Relaxed surfaces of Zr3O (R-3c)

Miller indices refer to the conventional cell with roughly a = 5.7 Å, c = 15.6 Å. A slab's termination, or an adsorbate's site, needn't be the most stable one. Unless it was free, the lattice is the bulk crystal's, which may come from another functional.

A (11-29) slab (28 O and 84 Zr atoms), relaxed in r2SCAN:
112
Lattice="10.0812 0 0 3.1736 19.3352 0 0 0 25.3366" pbc="T T F"
Zr 9.419 18.202 7.74
Zr 6.828 2.227 7.797
Zr 8.329 11.863 7.784
O 7.434 18.632 7.778
Zr 7.376 5.425 7.938
Zr 7.821 8.634 7.887
Zr 8.97 15.053 7.963
O 9.189 6.751 8.194
O 10.805 16.446 8.161
Zr 10.496 5.039 8.801
Zr 12.081 14.701 8.785
Zr 9.594 1.855 8.991
O 2.459 4.554 9.048
Zr 10.678 8.2 8.959
Zr 11.16 11.533 8.982
Zr 12.333 17.837 8.979
Zr 4.253 0.946 9.059
Zr 4.57 4.121 9.058
Zr 5.305 7.471 9.114
Zr 5.782 10.639 9.102
Zr 6.15 13.788 9.073
O 4.028 14.18 9.057
Zr 6.819 17.156 9.095
O 5.861 2.363 9.777
O 7.437 12.033 9.787
Zr 7.095 0.534 10.336
Zr 9.791 16.597 10.341
O 9.353 0.131 10.435
Zr 7.542 3.699 10.378
Zr 8.237 6.887 10.357
O 10.918 9.8 10.428
Zr 8.662 10.22 10.372
Zr 9.114 13.38 10.371
Zr 2.59 6.238 10.484
Zr 4.154 15.899 10.486
Zr 1.996 2.997 10.575
Zr 3.06 9.413 10.609
Zr 3.561 12.661 10.573
Zr 4.66 19.093 10.646
O 4.275 7.574 11.17
O 5.868 17.223 11.173
Zr 5.535 5.763 11.722
Zr 7.114 15.427 11.729
Zr 4.952 2.454 11.791
Zr 5.955 8.966 11.778
Zr 6.527 12.111 11.798
Zr 7.543 18.625 11.803
O 7.771 5.361 11.944
O 9.358 15.026 11.929
Zr 11.574 14.594 12.038
Zr 9.511 1.739 12.064
Zr 10 4.927 12.05
Zr 10.534 8.271 12.1
Zr 11.088 11.399 12.062
Zr 12.106 17.945 12.094
O 1.13 3.13 12.669
O 2.699 12.789 12.667
Zr 3.376 7.647 13.237
Zr 4.978 17.309 13.243
Zr 2.337 1.324 13.299
Zr 2.823 4.519 13.274
Zr 3.911 10.991 13.286
Zr 4.4 14.179 13.273
O 4.553 0.892 13.408
O 6.139 10.557 13.392
Zr 7.383 3.807 13.539
Zr 8.959 13.465 13.545
Zr 9.541 16.629 13.534
Zr 6.796 0.491 13.607
Zr 7.955 6.952 13.559
Zr 8.375 10.155 13.615
O 9.635 8.344 14.167
O 11.216 18.03 14.164
Zr 10.851 6.505 14.728
Zr 12.424 16.16 14.691
Zr 10.349 3.257 14.764
Zr 11.914 12.921 14.761
Zr 9.756 0.019 14.85
O 2.992 6.118 14.908
Zr 11.32 9.68 14.853
O 4.557 15.787 14.902
Zr 4.796 2.538 14.965
Zr 5.248 5.699 14.964
Zr 5.673 9.031 14.98
Zr 6.368 12.219 14.959
Zr 6.815 15.384 15.001
Zr 7.293 18.656 14.995
O 6.474 3.886 15.55
O 8.049 13.555 15.56
Zr 8.129 5.28 16.234
Zr 8.605 8.447 16.223
Zr 10.265 18.097 16.241
O 9.883 1.738 16.28
Zr 7.76 2.131 16.263
O 11.452 11.365 16.288
Zr 9.34 11.797 16.279
Zr 4.316 14.063 16.345
Zr 9.658 14.972 16.278
Zr 2.751 4.385 16.354
Zr 3.232 7.718 16.378
Zr 4.751 17.416 16.358
Zr 3.415 10.879 16.536
Zr 1.83 1.217 16.552
O 4.721 9.167 17.143
O 6.279 18.808 17.176
Zr 4.94 0.865 17.374
Zr 6.089 7.284 17.45
Zr 6.535 10.493 17.399
Zr 7.082 13.691 17.539
Zr 5.581 4.056 17.553
O 9.649 16.622 17.558
Zr 7.665 17.051 17.596

A (12-35) slab (14 O and 42 Zr atoms), relaxed in r2SCAN with the first 21 atoms held:
56
Lattice="6.1355 0 0 2.6072 14.7362 0 0 0 25.8499" pbc="T T F"
Zr 2.407 8.945 10.935
O 3.528 6.975 11.041
Zr 4.65 5.004 11.146
Zr 1.582 5.862 11.398
Zr 3.759 1.822 11.691
O 6.596 9.688 11.837
Zr 0.691 2.819 11.983
Zr 5.475 13.514 12.275
Zr 8.542 14.373 12.527
O 3.528 12.402 12.633
Zr 4.65 10.431 12.738
Zr 7.718 11.29 12.99
Zr 3.759 7.249 13.282
O 3.989 0.38 13.428
Zr 6.826 8.246 13.575
Zr 2.867 4.206 13.867
Zr 5.935 5.064 14.119
O 0.921 3.094 14.224
Zr 2.043 1.123 14.33
Zr 5.11 1.981 14.582
Zr 3.759 12.677 14.874
Zr 8.079 11.924 7.687
O 6.17 10.782 7.766
Zr 5.008 12.637 7.887
Zr 7.201 8.825 8.15
Zr 4.121 9.813 8.372
Zr 6.398 5.736 8.584
O 3.104 13.536 8.561
Zr 3.247 6.632 8.833
Zr 5.475 2.692 9.22
O 3.541 1.627 9.348
Zr 2.403 3.521 9.424
Zr 7.167 14.331 9.419
Zr 1.512 0.447 9.658
Zr 6.407 11.118 10.127
O 6.603 4.248 10.265
Zr 3.285 12.146 10.411
Zr 5.502 8.058 10.681
O 3.995 5.808 15.072
Zr 6.834 13.645 15.158
Zr 2.873 9.623 15.419
Zr 5.941 10.501 15.651
O 7.067 8.505 15.808
Zr 2.062 6.546 15.906
Zr 5.127 7.451 16.162
Zr 1.153 3.285 16.491
Zr 4.175 4.145 16.56
O 3.976 11.234 16.562
Zr 0.171 0.329 17.155
Zr 3.154 0.994 17.295
Zr 8.206 11.949 17.466
O 7.034 13.866 17.579
Zr 5.133 12.731 17.678
Zr 7.267 9.021 17.928
O 1.371 1.825 17.954
Zr 4.236 9.692 18.113

A (0001) slab (12 O and 36 Zr atoms), relaxed in r2SCAN:
48
Lattice="5.6563 0 0 0 9.7969 0 0 0 30.5827" pbc="T T F"
O 0.014 9.793 7.823
Zr 4.66 1.541 8.749
Zr 1.814 0.083 8.834
Zr 4.727 4.922 8.846
Zr 4.805 8.165 8.805
Zr 1.862 3.296 8.926
Zr 1.897 6.513 8.922
O 2.846 1.627 10.125
O 5.644 6.533 10.136
Zr 0.972 1.67 11.391
Zr 3.818 3.219 11.352
Zr 0.888 4.905 11.39
Zr 3.792 6.576 11.372
Zr 0.973 8.129 11.381
Zr 3.736 9.786 11.369
O 0.004 3.272 12.688
O 2.83 8.154 12.688
Zr 4.759 1.63 13.99
Zr 1.858 3.307 14.008
Zr 4.686 4.851 14.001
Zr 1.935 6.539 14.009
Zr 4.693 8.205 13.996
Zr 1.863 9.753 13.994
O 0 0 15.291
O 2.828 4.898 15.291
Zr 3.793 0.044 16.589
Zr 0.963 1.592 16.586
Zr 3.721 3.258 16.574
Zr 0.97 4.946 16.582
Zr 3.798 6.49 16.575
Zr 0.898 8.167 16.593
O 2.826 1.643 17.895
O 5.652 6.525 17.895
Zr 1.921 0.011 19.214
Zr 4.683 1.667 19.202
Zr 1.865 3.221 19.211
Zr 4.768 4.892 19.193
Zr 1.839 6.578 19.231
Zr 4.685 8.127 19.192
O 0.012 3.264 20.447
O 2.81 8.17 20.457
Zr 3.759 3.284 21.66
Zr 0.929 4.875 21.737
Zr 3.794 6.501 21.656
Zr 3.843 9.714 21.749
Zr 0.851 1.632 21.778
Zr 0.996 8.256 21.834
O 5.642 0.004 22.759

A (12-38) slab (16 O and 48 Zr atoms), relaxed in r2SCAN:
64
Lattice="8.3449 0 0 0.6772 12.8514 0 0 0 25.3111" pbc="T T F"
Zr 4.618 7.087 7.744
Zr 3.029 2.541 7.787
O 5.22 1.905 7.89
O 1.004 2.044 8.062
Zr 5.827 4.032 8.146
Zr 5.068 12.681 8.221
Zr 7.359 1.231 8.302
Zr 6.365 9.489 8.553
Zr 0.767 11.023 8.946
Zr 7.454 6.597 8.987
Zr 0.398 3.72 9.344
O 1.189 5.89 9.264
O 5.403 5.799 9.383
Zr 2.035 7.904 9.365
Zr 3.255 5.044 9.607
Zr 1.735 0.672 9.719
Zr 4.852 2.014 10.237
Zr 3.793 10.503 10.178
O 1.685 9.734 10.557
Zr 6.657 11.823 10.639
Zr 4.992 7.592 10.671
O 5.833 9.704 10.702
Zr 7.943 8.978 11.086
Zr 6.167 4.674 11.156
Zr 7.635 1.57 11.585
Zr 0.85 5.94 11.562
O 1.399 0.841 11.928
Zr 2.168 2.994 11.917
Zr 1.333 11.52 11.932
O 5.579 0.797 12.001
Zr 3.473 0.049 12.31
Zr 2.455 8.575 12.407
Zr 5.442 9.829 12.905
Zr 3.747 5.504 13.001
O 1.641 4.755 13.311
Zr 5.052 2.558 13.394
O 5.821 4.711 13.383
Zr 6.564 6.884 13.379
Zr 7.93 3.982 13.726
Zr 7.047 12.463 13.749
Zr 1.053 0.879 14.156
Zr 8.3 9.426 14.225
O 2.064 8.7 14.609
Zr 2.905 10.812 14.64
Zr 1.241 6.581 14.672
O 6.212 8.67 14.754
Zr 2.368 3.539 15.074
Zr 4.104 7.901 15.134
Zr 5.485 4.88 15.592
Zr 3.965 0.508 15.704
Zr 5.862 10.5 15.946
O 2.494 12.605 15.928
Zr 6.822 1.833 15.968
O 6.708 12.514 16.047
Zr 8.788 11.807 16.324
Zr 7.13 7.381 16.365
Zr 1.532 8.915 16.758
Zr 8.206 4.322 17.009
Zr 2.829 5.723 17.09
Zr 1.393 1.521 17.166
O 6.216 3.508 17.249
O 2 3.648 17.421
Zr 4.191 3.012 17.524
Zr 3.279 11.317 17.567

A (21-34) slab (14 O and 42 Zr atoms), relaxed in r2SCAN with the first 18 atoms held:
56
Lattice="6.1355 0 0 -0.9211 14.0272 0 0 0 26.2191" pbc="T T F"
Zr 2.837 2.785 11.416
Zr 0.661 5.125 11.459
Zr 5.905 1.947 12.03
Zr 1.025 13.635 11.988
Zr 4.093 12.914 12.517
O 2.607 4.733 12.559
Zr 0.2 10.579 12.602
O 2.147 11.746 12.559
Zr 5.445 7.518 13.088
Zr 3.268 9.857 13.131
Zr 4.553 4.341 13.66
Zr 2.377 6.68 13.703
O 5.675 2.452 14.231
Zr 1.486 3.619 14.189
O 5.214 9.466 14.231
Zr 3.729 1.285 14.274
Zr 0.661 0.563 14.803
Zr 1.916 12.251 14.76
O -0.467 11.278 7.497
Zr 3.727 10.382 7.718
Zr 1.287 12.497 7.678
O 0.022 4.601 7.801
Zr 0.686 9.619 8.226
Zr 2.834 7.26 8.33
Zr 1.808 4.062 8.697
Zr -0.209 6.458 8.704
O 3.075 2.269 9.138
Zr 4.971 3.468 9.085
Zr 1.202 1.047 9.33
O 2.609 9.289 9.259
Zr -0.757 12.059 9.71
Zr 4.178 0.464 9.764
Zr 2.312 11.251 10.348
Zr 4.561 8.908 10.352
O 5.185 14.014 10.846
Zr 3.73 5.848 10.886
O -0.455 7.011 10.893
Zr 1.494 8.173 10.899
Zr 1.022 9.073 15.326
Zr 5.006 11.429 15.379
O 2.616 0.176 15.905
Zr 0.293 5.98 15.899
O 2.189 7.21 15.884
Zr 4.138 8.356 15.886
Zr 5.457 2.94 16.463
Zr 3.38 5.333 16.498
Zr 2.288 2.203 16.891
Zr 3.588 13.762 16.982
Zr 2.758 10.83 17.451
Zr 0.561 13.105 17.455
O 5.387 4.849 17.553
O 4.767 11.992 17.733
Zr -0.29 10.023 18.008
Zr 1.858 7.656 18.059
Zr 1.186 4.695 18.504
Zr 5.085 6.903 18.478
